Relaxed crystal structures

Sr2ZnTeO6 (C2/m), relaxed in r2SCAN+rVV10:
{"group": "C2/m", "cell": {"a": 9.677, "b": 5.591, "c": 5.654, "beta": 125.57}, "sites": [["Sr", "4i", 0.2501, 0, 0.7477], ["Zn", "2a", 0, 0, 0], ["Te", "2d", 0, 0.5, 0.5], ["O", "4i", 0.2593, 0, 0.203], ["O", "8j", 0.0298, 0.2583, 0.2913]]}

Sr2MgUO6 (P21/c), relaxed in r2SCAN+rVV10:
{"group": "P2_1/c", "cell": {"a": 5.773, "b": 5.796, "c": 9.975, "beta": 125.18}, "sites": [["Sr", "4e", 0.2416, 0.0323, 0.7487], ["Mg", "2a", 0, 0, 0], ["U", "2d", 0.5, 0, 0.5], ["O", "4e", 0.1776, 0.2126, 0.4623], ["O", "4e", 0.247, 0.716, 0.4598], ["O", "4e", 0.3255, 0.0174, 0.2511]]}
